Relaxed point defects in Li6Ga5N7 (R3m)

Each is one defect in a periodic cell, named by the atoms that it adds and removes. Nearby atoms may have rearranged, and its site needn't be the most stable one. Unless it was free, the lattice is the bulk crystal's, which may come from another functional.

One Li vacancy (Ga80Li95N112, charge -1), relaxed in r2SCAN:
287
Lattice="-13.079 0 0 -6.5395 -11.3267 0 -6.5395 3.7756 19.0905" pbc="T T T"
N -17.986 -8.494 0.018
N -14.713 -8.495 0.002
N -11.444 -8.495 0.002
N -8.171 -8.494 0.017
N -16.347 -5.664 0.002
N -13.078 -5.663 0.002
N -9.809 -5.663 0.002
N -6.539 -5.663 0.009
N -14.715 -2.829 0.018
N -11.442 -2.829 0.018
N -8.174 -2.831 0.009
N -4.904 -2.831 0.009
N -13.078 0.001 0.018
N -9.809 -0.002 0.018
N -6.539 0.001 0.002
N -3.269 -0.002 0.017
Ga -17.983 -10.382 0.666
Ga -14.712 -10.381 0.658
Ga -11.446 -10.381 0.658
Ga -8.175 -10.382 0.666
Ga -16.346 -7.55 0.658
Ga -13.079 -7.551 0.655
Ga -9.811 -7.55 0.658
Ga -6.539 -7.549 0.666
Ga -14.712 -4.721 0.658
Ga -11.444 -4.721 0.658
Ga -8.175 -4.719 0.658
Ga -4.903 -4.72 0.658
Ga -13.079 -1.888 0.666
Ga -9.807 -1.888 0.666
Ga -6.539 -1.886 0.658
Ga -3.271 -1.888 0.666
Li -17.982 -8.493 2.213
Li -14.712 -8.494 2.208
Li -11.445 -8.494 2.208
Li -8.175 -8.493 2.213
Li -16.347 -5.663 2.209
Li -13.078 -5.664 2.208
Li -9.809 -5.663 2.209
Li -6.539 -5.662 2.211
Li -14.714 -2.832 2.213
Li -11.443 -2.832 2.213
Li -8.173 -2.832 2.211
Li -4.905 -2.832 2.211
Li -13.078 0.001 2.216
Li -9.807 0.001 2.213
Li -6.539 0.001 2.209
Li -3.271 0.001 2.213
N -17.983 -10.382 2.596
N -14.713 -10.381 2.59
N -11.445 -10.381 2.589
N -8.175 -10.382 2.596
N -16.347 -7.551 2.59
N -13.079 -7.551 2.589
N -9.811 -7.551 2.589
N -6.54 -7.55 2.594
N -14.713 -4.721 2.59
N -11.445 -4.72 2.59
N -8.175 -4.72 2.588
N -4.904 -4.72 2.588
N -13.079 -1.888 2.596
N -9.809 -1.888 2.594
N -6.54 -1.887 2.588
N -3.27 -1.888 2.594
Li -19.619 -9.439 3.221
Li -16.348 -9.438 3.219
Li -13.079 -9.438 3.217
Li -9.811 -9.438 3.219
Li -17.982 -6.607 3.219
Li -14.713 -6.608 3.217
Li -11.445 -6.608 3.217
Li -8.176 -6.607 3.22
Li -16.348 -3.777 3.219
Li -13.079 -3.777 3.219
Li -9.81 -3.777 3.22
Li -6.54 -3.775 3.219
Li -14.714 -0.944 3.221
Li -11.444 -0.944 3.222
Li -8.174 -0.943 3.22
Li -4.906 -0.942 3.22
Li -17.981 -10.381 4.548
Li -14.712 -10.38 4.545
Li -11.445 -10.38 4.545
Li -8.176 -10.381 4.548
Li -16.346 -7.55 4.545
Li -13.078 -7.55 4.546
Li -9.811 -7.551 4.545
Li -6.539 -7.554 4.543
Li -14.712 -4.721 4.545
Li -11.445 -4.721 4.545
Li -8.176 -4.72 4.54
Li -4.902 -4.72 4.54
Li -13.079 -1.889 4.548
Li -9.812 -1.885 4.543
Li -6.539 -1.885 4.54
Li -3.266 -1.885 4.543
N -19.62 -9.439 5.604
N -16.349 -9.439 5.606
N -13.081 -9.438 5.607
N -9.812 -9.439 5.606
N -17.981 -6.61 5.591
N -14.714 -6.608 5.607
N -11.447 -6.608 5.607
N -8.181 -6.61 5.591
N -16.346 -3.779 5.591
N -13.081 -3.777 5.606
N -9.815 -3.779 5.591
N -6.541 -3.776 5.59
N -14.716 -0.945 5.604
N -11.445 -0.945 5.604
N -8.176 -0.939 5.591
N -4.907 -0.939 5.591
Ga -6.541 -5.67 6.34
Ga -8.182 -2.828 6.34
Ga -4.9 -2.828 6.34
Ga -17.984 -8.492 6.357
Ga -14.714 -8.494 6.363
Ga -11.446 -8.494 6.363
Ga -8.176 -8.492 6.357
Ga -16.351 -5.662 6.355
Ga -13.08 -5.665 6.363
Ga -9.809 -5.662 6.355
Ga -14.718 -2.834 6.357
Ga -11.443 -2.834 6.357
Ga -13.08 0 6.355
Ga -9.807 -0.001 6.357
Ga -6.54 -0.002 6.355
Ga -3.274 -0.001 6.357
N -21.258 -8.492 8.284
N -17.985 -8.492 8.284
N -14.715 -8.494 8.29
N -11.449 -8.495 8.29
N -19.622 -5.678 8.254
N -16.356 -5.661 8.282
N -13.082 -5.666 8.29
N -9.808 -5.661 8.282
N -17.974 -2.825 8.254
N -14.719 -2.835 8.284
N -11.445 -2.835 8.284
N -8.19 -2.825 8.254
N -16.356 -0.001 8.284
N -13.082 0 8.281
N -9.809 -0.001 8.284
N -6.543 -0.006 8.282
Ga -13.082 -9.455 8.944
Ga -19.622 -9.436 8.932
Ga -16.353 -9.44 8.934
Ga -9.812 -9.44 8.934
Ga -17.992 -6.599 8.942
Ga -14.73 -6.6 8.944
Ga -11.434 -6.6 8.944
Ga -8.173 -6.599 8.942
Ga -16.362 -3.776 8.942
Ga -13.082 -3.775 8.934
Ga -9.803 -3.776 8.942
Ga -6.542 -3.776 8.888
Ga -8.173 -0.953 8.942
Ga -4.913 -0.952 8.942
Ga -14.72 -0.945 8.932
Ga -11.445 -0.946 8.932
Li -21.251 -8.492 10.488
Li -17.991 -8.492 10.488
Li -14.716 -8.496 10.488
Li -11.447 -8.496 10.488
Li -13.081 -5.664 10.488
Li -19.62 -5.646 10.467
Li -16.4 -5.636 10.538
Li -9.762 -5.635 10.538
Li -18.001 -2.841 10.467
Li -14.721 -2.83 10.488
Li -11.441 -2.83 10.488
Li -8.161 -2.842 10.467
Li -6.542 -0.058 10.538
Li -16.351 -0.006 10.488
Li -13.081 -0.001 10.481
Li -9.811 -0.007 10.488
N -19.62 -3.776 10.759
N -21.242 -6.605 10.871
N -17.998 -6.606 10.871
N -14.724 -6.603 10.868
N -11.437 -6.603 10.867
N -16.359 -3.766 10.871
N -13.081 -3.774 10.861
N -9.803 -3.766 10.871
N -17.981 -0.957 10.871
N -8.181 -0.957 10.871
N -14.714 -0.943 10.859
N -11.448 -0.943 10.859
N -16.349 1.887 10.861
N -13.081 1.885 10.859
N -9.813 1.887 10.861
N -6.541 1.877 10.867
Li -16.355 -7.55 11.486
Li -13.08 -7.552 11.493
Li -9.806 -7.55 11.486
Li -19.62 -7.541 11.501
Li -14.718 -4.716 11.486
Li -11.442 -4.716 11.486
Li -16.359 -1.893 11.501
Li -13.08 -1.888 11.488
Li -9.801 -1.894 11.5
Li -14.715 0.944 11.488
Li -11.446 0.943 11.488
Li -8.177 0.939 11.486
Li -4.904 0.939 11.486
Li -18.133 -4.634 11.644
Li -8.027 -4.634 11.645
Li -6.54 -2.059 11.644
Li -21.271 -6.596 12.809
Li -17.969 -6.596 12.809
Li -14.718 -6.606 12.815
Li -11.442 -6.606 12.815
Li -16.35 -3.796 12.808
Li -13.08 -3.779 12.813
Li -9.809 -3.796 12.809
Li -18.002 -0.936 12.81
Li -14.719 -0.948 12.808
Li -11.44 -0.948 12.808
Li -8.159 -0.937 12.809
Li -16.352 1.888 12.813
Li -13.08 1.892 12.808
Li -9.808 1.888 12.813
Li -6.54 1.883 12.815
N -22.894 -7.554 13.872
N -16.34 -7.554 13.872
N -13.077 -7.551 13.872
N -19.617 -7.546 13.858
N -21.296 -4.745 13.884
N -17.939 -4.745 13.883
N -14.705 -4.724 13.872
N -11.449 -4.723 13.872
N -16.351 -1.89 13.858
N -13.077 -1.889 13.868
N -9.804 -1.89 13.858
N -19.617 -1.837 13.883
N -14.713 0.945 13.868
N -11.441 0.945 13.868
N -17.982 0.952 13.872
N -8.172 0.952 13.872
Ga -19.618 -5.604 14.546
Ga -21.201 -2.862 14.545
Ga -18.033 -2.862 14.546
Ga -22.892 -5.666 14.628
Ga -16.343 -5.666 14.627
Ga -13.078 -5.662 14.618
Ga -14.722 -2.834 14.609
Ga -11.433 -2.834 14.609
Ga -19.617 0.005 14.628
Ga -16.353 -0.008 14.609
Ga -13.077 0 14.611
Ga -9.802 -0.008 14.609
Ga -17.98 2.83 14.618
Ga -14.709 2.841 14.609
Ga -11.446 2.841 14.608
Ga -8.175 2.83 14.618
N -19.616 -5.657 16.509
N -21.247 -2.833 16.508
N -17.985 -2.833 16.508
N -14.711 -2.832 16.544
N -11.442 -2.832 16.544
N -16.347 0.002 16.544
N -13.077 0.001 16.545
N -9.806 0.002 16.544
N -14.713 2.834 16.544
N -11.441 2.833 16.544
N -22.896 -5.668 16.56
N -16.337 -5.668 16.559
N -13.077 -5.663 16.552
N -19.616 0.012 16.559
N -17.982 2.833 16.552
N -8.171 2.833 16.552
Ga -21.246 -4.714 17.149
Ga -17.988 -4.715 17.149
Ga -19.617 -1.893 17.149
Ga -22.887 -7.55 17.174
Ga -19.616 -7.534 17.151
Ga -16.346 -7.55 17.173
Ga -13.077 -7.55 17.173
Ga -14.711 -4.718 17.173
Ga -11.443 -4.719 17.174
Ga -16.361 -1.895 17.151
Ga -13.077 -1.889 17.164
Ga -9.793 -1.894 17.152
Ga -17.982 0.945 17.174
Ga -14.714 0.947 17.164
Ga -11.44 0.947 17.164
Ga -8.172 0.945 17.174
